Relaxed structures: Fm-3m CdF2(110) on P-43m Cu3NbSe4(110)

2 cells of CdF2(110) on 1 of Cu3NbSe4(110), with [001] along [001]; the film is strained by +4.5% and +4.5% in the plane and −4.7% along its normal. The learned potential PET-MAD placed the film on the substrate, for up to three pairs of terminations. DFT then relaxed up to 6 Å on each side of the interface, with the rest of the substrate held and the rest of the film rigid, and the same atoms of each slab alone.

The interface (20 Cd, 18 Cu, 40 F, 6 Nb and 24 Se atoms), relaxed in r2SCAN+rVV10:
108
Lattice="5.6223 0 0 0 7.9511 0 0 0 56" pbc="T T F"
Se 4.296 0.237 7.055
Cu 3.053 2.118 7.548
Se 1.396 5.998 9.025
Nb 2.812 7.944 9.024
Cu 0.006 0.035 9.072
Se 1.383 2.058 9.164
Se 4.225 3.978 11.04
Cu 2.759 5.951 11.021
Se 4.208 7.911 11.039
Cu 2.852 1.959 11.084
Se 1.397 1.975 13.036
Cu 0 3.976 13.036
Nb 2.811 3.976 13.036
Se 1.397 5.976 13.036
Se 4.226 0 15.011
Cu 2.811 1.988 15.024
Se 4.226 3.976 15.036
Cu 2.811 5.963 15.024
Cu 0 0 17.012
Nb 2.811 0 17.012
Se 1.397 2 17.012
Se 1.397 5.951 17.012
Se 4.226 0 19.012
Cu 2.811 1.988 18.999
Se 4.226 3.976 18.987
Cu 2.811 5.963 18.999
Se 1.397 1.975 20.987
Cu 0 3.976 20.987
Nb 2.811 3.976 20.987
Se 1.397 5.976 20.987
Se 4.226 0 22.962
Cu 2.811 1.988 22.975
Se 4.226 3.976 22.987
Cu 2.811 5.963 22.975
Cu 0 0 24.962
Nb 2.811 0 24.962
Se 1.397 2 24.962
Se 1.397 5.951 24.962
Se 4.227 3.907 26.912
Cu 2.878 5.907 26.887
Cu 2.762 1.958 27.003
Se 4.23 7.943 26.958
Cu 0.118 3.958 28.76
Se 1.437 6.003 28.794
Se 1.485 2.015 29.049
Nb 2.881 3.996 28.973
Cu 3.183 6.254 30.341
Se 4.461 4.371 30.858
F 3.605 0.011 31
F 1.145 2.335 32.504
Cd 2.478 0.498 32.719
Cd 2.518 4.151 32.676
F 1.578 6.283 32.739
F 3.68 2.291 33.304
F 4.064 4.675 34.305
F 4.024 7.834 34.288
Cd 5.585 2.336 34.393
F 1.15 0.378 34.529
F 1.208 4.252 34.503
Cd 0.058 6.281 34.467
Cd 2.902 0.301 36.227
F 1.557 2.313 36.241
F 4.286 2.299 36.185
Cd 2.903 4.308 36.232
F 1.594 6.28 36.21
F 4.34 6.279 36.337
F 1.521 0.316 38.035
F 4.365 0.318 38.036
Cd 0.132 2.303 38.035
F 1.521 4.292 38.035
F 4.365 4.293 38.036
Cd 0.132 6.278 38.035
Cd 2.943 0.315 39.848
F 1.554 2.305 39.849
F 4.332 2.304 39.848
Cd 2.943 4.291 39.848
F 1.554 6.281 39.849
F 4.332 6.279 39.848
F 1.521 0.316 41.661
F 4.365 0.318 41.662
Cd 0.132 2.303 41.661
F 1.521 4.292 41.661
F 4.365 4.293 41.662
Cd 0.132 6.278 41.661
Cd 2.943 0.315 43.474
F 1.554 2.305 43.475
F 4.332 2.304 43.474
Cd 2.943 4.291 43.474
F 1.554 6.281 43.475
F 4.332 6.279 43.474
Cd 0.131 2.303 45.248
Cd 0.131 6.279 45.248
F 1.521 0.31 45.285
F 4.364 0.322 45.286
F 1.521 4.286 45.285
F 4.364 4.297 45.286
F 1.599 2.289 47.035
F 4.292 2.318 47.038
F 1.599 6.265 47.035
F 4.292 6.293 47.038
Cd 2.944 0.315 47.188
Cd 2.944 4.291 47.188
Cd 0.134 2.306 48.712
Cd 0.134 6.282 48.712
F 1.411 0.283 48.907
F 4.473 0.351 48.904
F 1.411 4.258 48.907
F 4.473 4.326 48.904

The strained slab of Fm-3m CdF2(110) alone (20 Cd and 40 F atoms), relaxed in r2SCAN+rVV10:
60
Lattice="5.6223 0 0 0 7.9511 0 0 0 30.24" pbc="T T F"
F 4.558 1.906 6.933
F 4.248 6.29 7.05
F 1.661 6.41 7.012
F 1.931 2.515 7.083
Cd 3.055 0.357 7.217
Cd 2.848 4.513 7.216
Cd 0.186 2.314 8.729
F 1.524 0.387 8.832
F 4.346 4.194 8.779
Cd 0.147 6.332 8.783
F 1.407 4.384 8.932
F 4.433 0.264 9
F 1.595 2.323 10.624
F 4.38 2.326 10.64
F 4.372 6.191 10.631
F 1.597 6.342 10.641
Cd 2.95 0.338 10.687
Cd 2.975 4.276 10.667
F 1.542 0.32 12.448
F 4.386 0.321 12.449
Cd 0.153 2.306 12.448
F 1.542 4.295 12.448
F 4.386 4.297 12.449
Cd 0.153 6.282 12.448
Cd 2.964 0.319 14.261
F 1.575 2.309 14.262
F 4.353 2.307 14.261
Cd 2.964 4.294 14.261
F 1.575 6.284 14.262
F 4.353 6.283 14.261
F 1.542 0.32 16.074
F 4.386 0.321 16.075
Cd 0.153 2.306 16.074
F 1.542 4.295 16.074
F 4.386 4.297 16.075
Cd 0.153 6.282 16.074
Cd 2.964 0.319 17.887
F 1.575 2.309 17.888
F 4.353 2.307 17.887
Cd 2.964 4.294 17.887
F 1.575 6.284 17.888
F 4.353 6.283 17.887
F 1.542 0.314 19.698
F 4.386 0.325 19.699
Cd 0.153 2.306 19.661
F 1.542 4.289 19.698
F 4.386 4.301 19.699
Cd 0.153 6.282 19.661
F 1.62 2.293 21.448
F 1.62 6.268 21.448
F 4.313 2.321 21.451
F 4.313 6.297 21.451
Cd 2.965 0.319 21.601
Cd 2.965 4.294 21.601
Cd 0.155 2.31 23.125
Cd 0.155 6.285 23.125
F 1.433 0.286 23.32
F 4.494 0.354 23.317
F 1.433 4.262 23.32
F 4.494 4.33 23.317
